Relaxed structures from a DFT study of SiBr4 adsorbed on bare Ru(0001)

They can include metastable forms and reference structures, such as a clean host or a free molecule. Learned potentials proposed many of the starting structures, and made any amorphous part.

A slab (Br4Ru64Si), relaxed in r2SCAN+rVV10 with the first 32 atoms held:
69
Lattice="10.788 0 0 -5.394 9.3427 0 0 0 27" pbc="T T F"
Ru 0 1.557 5
Ru 2.697 1.557 5
Ru 5.394 1.557 5
Ru 8.091 1.557 5
Ru -1.349 3.893 5
Ru 1.349 3.893 5
Ru 4.045 3.893 5
Ru 6.743 3.893 5
Ru -2.697 6.229 5
Ru 0 6.229 5
Ru 2.697 6.229 5
Ru 5.394 6.229 5
Ru -4.045 8.564 5
Ru -1.349 8.564 5
Ru 1.349 8.564 5
Ru 4.045 8.564 5
Ru 1.349 0.779 7.126
Ru 4.045 0.779 7.126
Ru 6.743 0.779 7.126
Ru 9.44 0.779 7.126
Ru 0 3.114 7.126
Ru 2.697 3.114 7.126
Ru 5.394 3.114 7.126
Ru 8.091 3.114 7.126
Ru -1.349 5.45 7.126
Ru 1.349 5.45 7.126
Ru 4.045 5.45 7.126
Ru 6.743 5.45 7.126
Ru -2.697 7.786 7.126
Ru 0 7.786 7.126
Ru 2.697 7.786 7.126
Ru 5.394 7.786 7.126
Ru 8.112 1.541 9.229
Ru 2.715 1.552 9.246
Ru 4.056 3.897 9.248
Ru 6.743 3.885 9.245
Ru -2.684 6.222 9.232
Ru 0.007 6.223 9.221
Ru 2.717 6.222 9.248
Ru -4.04 8.554 9.25
Ru 1.354 8.558 9.245
Ru -0.013 1.554 9.264
Ru 5.394 1.551 9.25
Ru -1.342 3.891 9.259
Ru 1.344 3.885 9.264
Ru 5.385 6.228 9.256
Ru -1.343 8.568 9.253
Ru 4.052 8.565 9.254
Ru 1.362 0.785 11.282
Ru 4.079 0.787 11.285
Ru 6.744 0.803 11.287
Ru 9.403 0.764 11.296
Ru 8.014 3.048 11.325
Ru 2.722 3.106 11.302
Ru 5.398 3.097 11.29
Ru 4.054 5.409 11.288
Ru -1.339 5.49 11.304
Ru 1.365 5.48 11.291
Ru 6.73 5.451 11.305
Ru -2.695 7.774 11.3
Ru 0.008 7.79 11.304
Ru 2.692 7.792 11.296
Ru 5.403 7.782 11.296
Ru 0.024 3.086 11.422
Si -1.574 4.003 13.04
Br 1.468 2.263 13.391
Br 1.381 7.022 13.386
Br 6.698 7.078 13.389
Br -1.491 4.008 15.256

A slab (Br4Ru64Si), relaxed in r2SCAN+rVV10 with the first 32 atoms held:
69
Lattice="10.788 0 0 -5.394 9.3427 0 0 0 27" pbc="T T F"
Ru 0 1.557 5
Ru 2.697 1.557 5
Ru 5.394 1.557 5
Ru 8.091 1.557 5
Ru -1.349 3.893 5
Ru 1.349 3.893 5
Ru 4.045 3.893 5
Ru 6.743 3.893 5
Ru -2.697 6.229 5
Ru 0 6.229 5
Ru 2.697 6.229 5
Ru 5.394 6.229 5
Ru -4.045 8.564 5
Ru -1.349 8.564 5
Ru 1.349 8.564 5
Ru 4.045 8.564 5
Ru 1.349 0.779 7.126
Ru 4.045 0.779 7.126
Ru 6.743 0.779 7.126
Ru 9.44 0.779 7.126
Ru 0 3.114 7.126
Ru 2.697 3.114 7.126
Ru 5.394 3.114 7.126
Ru 8.091 3.114 7.126
Ru -1.349 5.45 7.126
Ru 1.349 5.45 7.126
Ru 4.045 5.45 7.126
Ru 6.743 5.45 7.126
Ru -2.697 7.786 7.126
Ru 0 7.786 7.126
Ru 2.697 7.786 7.126
Ru 5.394 7.786 7.126
Ru -1.348 3.888 9.239
Ru 1.354 3.898 9.234
Ru 4.064 3.882 9.248
Ru -2.694 6.226 9.233
Ru 0.014 6.23 9.243
Ru 2.701 6.219 9.243
Ru -1.34 8.571 9.224
Ru 1.351 8.568 9.245
Ru -0.003 1.539 9.253
Ru 2.703 1.545 9.255
Ru 8.099 1.542 9.252
Ru 5.411 1.558 9.252
Ru 6.745 3.874 9.25
Ru 5.4 6.231 9.264
Ru -4.042 8.562 9.284
Ru 4.064 8.577 9.258
Ru 4.098 0.765 11.292
Ru 6.733 0.77 11.286
Ru 9.405 0.788 11.302
Ru 0.009 3.123 11.278
Ru 2.709 3.118 11.285
Ru 5.386 3.077 11.287
Ru 8.087 3.099 11.299
Ru 4.034 5.437 11.287
Ru 6.767 5.412 11.293
Ru -1.341 5.454 11.3
Ru 1.33 5.468 11.274
Ru -2.6 7.76 11.307
Ru -0.005 7.793 11.279
Ru 2.681 7.787 11.299
Ru 1.349 0.849 11.431
Ru 5.336 7.755 11.426
Si -3.851 8.475 13.041
Br 1.343 2.551 13.394
Br 8.094 4.615 13.382
Br 3.888 6.885 13.397
Br -3.972 8.518 15.256

A slab (Br4Ru64Si), relaxed in rev-vdW-DF2 with the first 32 atoms held:
69
Lattice="10.8452 0 0 -5.4226 9.3922 0 0 0 27.1431" pbc="T T F"
Ru 0 1.565 5.026
Ru 2.711 1.565 5.026
Ru 5.423 1.565 5.026
Ru 8.134 1.565 5.026
Ru -1.356 3.914 5.026
Ru 1.356 3.914 5.026
Ru 4.066 3.914 5.026
Ru 6.779 3.914 5.026
Ru -2.711 6.262 5.026
Ru 0 6.262 5.026
Ru 2.711 6.262 5.026
Ru 5.423 6.262 5.026
Ru -4.066 8.609 5.026
Ru -1.356 8.609 5.026
Ru 1.356 8.609 5.026
Ru 4.066 8.609 5.026
Ru 1.356 0.783 7.164
Ru 4.066 0.783 7.164
Ru 6.779 0.783 7.164
Ru 9.49 0.783 7.164
Ru 0 3.131 7.164
Ru 2.711 3.131 7.164
Ru 5.423 3.131 7.164
Ru 8.134 3.131 7.164
Ru -1.356 5.479 7.164
Ru 1.356 5.479 7.164
Ru 4.066 5.479 7.164
Ru 6.779 5.479 7.164
Ru -2.711 7.827 7.164
Ru 0 7.827 7.164
Ru 2.711 7.827 7.164
Ru 5.423 7.827 7.164
Ru -0.002 1.567 9.267
Ru 2.705 1.561 9.297
Ru 5.435 1.568 9.26
Ru 8.14 1.554 9.313
Ru -1.343 3.914 9.313
Ru 1.362 3.911 9.299
Ru 4.069 3.914 9.295
Ru 6.775 3.916 9.304
Ru -2.708 6.25 9.26
Ru 0.015 6.269 9.288
Ru 2.72 6.257 9.304
Ru 5.423 6.26 9.295
Ru -4.066 8.618 9.297
Ru -1.342 8.602 9.277
Ru 1.357 8.593 9.289
Ru 4.073 8.605 9.299
Ru 8.126 3.136 11.348
Ru 1.373 5.489 11.349
Ru 2.711 7.806 11.349
Ru 4.079 0.8 11.358
Ru 6.76 0.762 11.351
Ru 9.498 0.753 11.361
Ru 0.03 3.139 11.361
Ru 5.403 3.109 11.373
Ru 2.733 3.162 11.353
Ru -1.347 5.505 11.351
Ru 4.051 5.489 11.35
Ru 6.787 5.507 11.373
Ru -2.721 7.808 11.357
Ru 0.021 7.815 11.362
Ru 5.406 7.793 11.353
Ru 1.336 0.794 11.509
Si -2.518 9.28 13.152
Br -0.171 1.663 13.462
Br 6.434 2.058 13.505
Br -2.632 5.139 13.504
Br -2.543 9.295 15.38

A slab (Br4Ru64Si), relaxed in vdW-DF2 with the first 32 atoms held:
69
Lattice="11.1785 0 0 -5.5893 9.6809 0 0 0 27.9774" pbc="T T F"
Ru 0 1.613 5.181
Ru 2.795 1.613 5.181
Ru 5.589 1.613 5.181
Ru 8.384 1.613 5.181
Ru -1.398 4.034 5.181
Ru 1.398 4.034 5.181
Ru 4.191 4.034 5.181
Ru 6.987 4.034 5.181
Ru -2.795 6.455 5.181
Ru 0 6.455 5.181
Ru 2.795 6.455 5.181
Ru 5.589 6.455 5.181
Ru -4.191 8.874 5.181
Ru -1.398 8.874 5.181
Ru 1.398 8.874 5.181
Ru 4.191 8.874 5.181
Ru 1.398 0.807 7.384
Ru 4.191 0.807 7.384
Ru 6.987 0.807 7.384
Ru 9.782 0.807 7.384
Ru 0 3.227 7.384
Ru 2.795 3.227 7.384
Ru 5.589 3.227 7.384
Ru 8.384 3.227 7.384
Ru -1.398 5.647 7.384
Ru 1.398 5.647 7.384
Ru 4.191 5.647 7.384
Ru 6.987 5.647 7.384
Ru -2.795 8.068 7.384
Ru 0 8.068 7.384
Ru 2.795 8.068 7.384
Ru 5.589 8.068 7.384
Ru 0 1.614 9.547
Ru 5.611 1.62 9.549
Ru -2.789 6.433 9.549
Ru 2.788 1.608 9.578
Ru 8.385 1.608 9.587
Ru -1.392 4.036 9.587
Ru 1.397 4.029 9.587
Ru 4.198 4.024 9.58
Ru 6.994 4.029 9.614
Ru 0.007 6.441 9.582
Ru 2.795 6.454 9.585
Ru 5.601 6.454 9.58
Ru -4.19 8.883 9.578
Ru -1.4 8.876 9.581
Ru 1.412 8.875 9.582
Ru 4.196 8.877 9.588
Ru 1.392 0.81 11.741
Ru 4.255 0.766 11.732
Ru 6.959 0.761 11.688
Ru 9.78 0.803 11.71
Ru 0.003 3.23 11.709
Ru 2.799 3.239 11.713
Ru 5.565 3.214 11.714
Ru 8.4 3.218 11.709
Ru -1.371 5.694 11.688
Ru 1.374 5.675 11.689
Ru 4.185 5.652 11.696
Ru 6.986 5.675 11.714
Ru -2.728 8.034 11.732
Ru 0.023 8.054 11.699
Ru 2.759 8.074 11.689
Ru 5.581 8.058 11.713
Si 2.789 0.003 13.506
Br 9.767 2.428 13.906
Br 4.127 3.541 14.001
Br 5.983 6.756 14
Br 2.778 0.009 15.776

A slab (Br4Ru64Si), relaxed in rev-vdW-DF2 with the first 32 atoms held:
69
Lattice="10.8452 0 0 -5.4226 9.3922 0 0 0 27.1431" pbc="T T F"
Ru 0 1.565 5.026
Ru 2.711 1.565 5.026
Ru 5.423 1.565 5.026
Ru 8.134 1.565 5.026
Ru -1.356 3.914 5.026
Ru 1.356 3.914 5.026
Ru 4.066 3.914 5.026
Ru 6.779 3.914 5.026
Ru -2.711 6.262 5.026
Ru 0 6.262 5.026
Ru 2.711 6.262 5.026
Ru 5.423 6.262 5.026
Ru -4.066 8.609 5.026
Ru -1.356 8.609 5.026
Ru 1.356 8.609 5.026
Ru 4.066 8.609 5.026
Ru 1.356 0.783 7.164
Ru 4.066 0.783 7.164
Ru 6.779 0.783 7.164
Ru 9.49 0.783 7.164
Ru 0 3.131 7.164
Ru 2.711 3.131 7.164
Ru 5.423 3.131 7.164
Ru 8.134 3.131 7.164
Ru -1.356 5.479 7.164
Ru 1.356 5.479 7.164
Ru 4.066 5.479 7.164
Ru 6.779 5.479 7.164
Ru -2.711 7.827 7.164
Ru 0 7.827 7.164
Ru 2.711 7.827 7.164
Ru 5.423 7.827 7.164
Ru 0.015 1.561 9.28
Ru 2.714 1.56 9.308
Ru 5.43 1.579 9.283
Ru 8.137 1.564 9.301
Ru -1.36 3.922 9.303
Ru 1.359 3.916 9.291
Ru 4.084 3.908 9.293
Ru 6.782 3.911 9.307
Ru -2.7 6.242 9.296
Ru -0.001 6.255 9.295
Ru 2.722 6.258 9.3
Ru 5.429 6.259 9.296
Ru -4.063 8.613 9.284
Ru -1.351 8.599 9.29
Ru 1.362 8.602 9.283
Ru 4.07 8.602 9.314
Ru 1.363 5.454 11.347
Ru 1.346 0.776 11.384
Ru 4.104 0.77 11.36
Ru 6.755 0.774 11.365
Ru 9.519 0.8 11.351
Ru -0.007 3.147 11.358
Ru 5.418 3.136 11.352
Ru 8.137 3.124 11.363
Ru 2.722 3.218 11.397
Ru -1.315 5.494 11.351
Ru 4.05 5.45 11.35
Ru 6.768 5.477 11.363
Ru -2.711 7.806 11.353
Ru 0.006 7.822 11.376
Ru 2.703 7.814 11.369
Ru 5.44 7.822 11.363
Si 2.764 1.589 13.111
Br 9.454 2.351 13.446
Br 6.76 7.012 13.445
Br 1.378 8.601 13.449
Br 2.734 1.539 15.348

A slab (Br4Ru64Si), relaxed in vdW-DF2 with the first 32 atoms held:
69
Lattice="11.1785 0 0 -5.5893 9.6809 0 0 0 27.9774" pbc="T T F"
Ru 0 1.613 5.181
Ru 2.795 1.613 5.181
Ru 5.589 1.613 5.181
Ru 8.384 1.613 5.181
Ru -1.398 4.034 5.181
Ru 1.398 4.034 5.181
Ru 4.191 4.034 5.181
Ru 6.987 4.034 5.181
Ru -2.795 6.455 5.181
Ru 0 6.455 5.181
Ru 2.795 6.455 5.181
Ru 5.589 6.455 5.181
Ru -4.191 8.874 5.181
Ru -1.398 8.874 5.181
Ru 1.398 8.874 5.181
Ru 4.191 8.874 5.181
Ru 1.398 0.807 7.384
Ru 4.191 0.807 7.384
Ru 6.987 0.807 7.384
Ru 9.782 0.807 7.384
Ru 0 3.227 7.384
Ru 2.795 3.227 7.384
Ru 5.589 3.227 7.384
Ru 8.384 3.227 7.384
Ru -1.398 5.647 7.384
Ru 1.398 5.647 7.384
Ru 4.191 5.647 7.384
Ru 6.987 5.647 7.384
Ru -2.795 8.068 7.384
Ru 0 8.068 7.384
Ru 2.795 8.068 7.384
Ru 5.589 8.068 7.384
Ru 0.016 1.609 9.563
Ru 2.797 1.607 9.6
Ru 5.596 1.629 9.568
Ru 8.386 1.613 9.589
Ru -1.404 4.044 9.586
Ru 1.401 4.035 9.58
Ru 4.208 4.026 9.577
Ru 6.993 4.033 9.598
Ru -2.784 6.431 9.58
Ru -0.002 6.45 9.579
Ru 2.806 6.451 9.586
Ru 5.596 6.452 9.582
Ru -4.188 8.878 9.568
Ru -1.394 8.862 9.581
Ru 1.403 8.866 9.568
Ru 4.197 8.867 9.609
Ru 1.381 0.796 11.738
Ru 4.233 0.794 11.717
Ru 6.956 0.796 11.707
Ru 9.818 0.824 11.694
Ru -0.009 3.249 11.699
Ru 5.59 3.236 11.695
Ru 8.385 3.221 11.709
Ru 1.406 5.617 11.69
Ru 4.171 5.614 11.694
Ru 6.974 5.643 11.709
Ru -1.351 5.665 11.691
Ru -2.792 8.04 11.694
Ru 0.005 8.065 11.721
Ru 2.785 8.053 11.714
Ru 5.608 8.067 11.711
Ru 2.807 3.327 11.762
Si 2.839 1.636 13.471
Br 9.731 2.431 13.916
Br 6.964 7.21 13.918
Br 1.428 8.853 13.923
Br 2.806 1.581 15.751

A slab (Ru64), relaxed in rev-vdW-DF2 with the first 32 atoms held:
64
Lattice="10.8452 0 0 -5.4226 9.3922 0 0 0 27.1431" pbc="T T F"
Ru 0 1.565 5.026
Ru 2.711 1.565 5.026
Ru 5.423 1.565 5.026
Ru 8.134 1.565 5.026
Ru -1.356 3.914 5.026
Ru 1.356 3.914 5.026
Ru 4.066 3.914 5.026
Ru 6.779 3.914 5.026
Ru -2.711 6.262 5.026
Ru 0 6.262 5.026
Ru 2.711 6.262 5.026
Ru 5.423 6.262 5.026
Ru -4.066 8.609 5.026
Ru -1.356 8.609 5.026
Ru 1.356 8.609 5.026
Ru 4.066 8.609 5.026
Ru 1.356 0.783 7.164
Ru 4.066 0.783 7.164
Ru 6.779 0.783 7.164
Ru 9.49 0.783 7.164
Ru 0 3.131 7.164
Ru 2.711 3.131 7.164
Ru 5.423 3.131 7.164
Ru 8.134 3.131 7.164
Ru -1.356 5.479 7.164
Ru 1.356 5.479 7.164
Ru 4.066 5.479 7.164
Ru 6.779 5.479 7.164
Ru -2.711 7.827 7.164
Ru 0 7.827 7.164
Ru 2.711 7.827 7.164
Ru 5.423 7.827 7.164
Ru 0.007 1.562 9.295
Ru 2.718 1.561 9.294
Ru 5.43 1.562 9.295
Ru 8.142 1.561 9.295
Ru -1.348 3.909 9.294
Ru 1.363 3.91 9.295
Ru 4.073 3.909 9.294
Ru 6.785 3.909 9.294
Ru -2.704 6.257 9.295
Ru 0.007 6.258 9.294
Ru 2.719 6.257 9.295
Ru 5.43 6.258 9.294
Ru -4.06 8.606 9.294
Ru -1.348 8.606 9.294
Ru 1.363 8.606 9.295
Ru 4.074 8.605 9.295
Ru 1.359 0.781 11.357
Ru 4.071 0.783 11.357
Ru 6.781 0.782 11.357
Ru 9.493 0.781 11.358
Ru 0.003 3.129 11.358
Ru 2.715 3.128 11.358
Ru 5.425 3.127 11.358
Ru 8.136 3.13 11.356
Ru -1.354 5.477 11.357
Ru 1.359 5.477 11.359
Ru 4.069 5.478 11.359
Ru 6.783 5.479 11.358
Ru -2.709 7.824 11.357
Ru 0.003 7.826 11.358
Ru 2.715 7.825 11.359
Ru 5.426 7.825 11.358
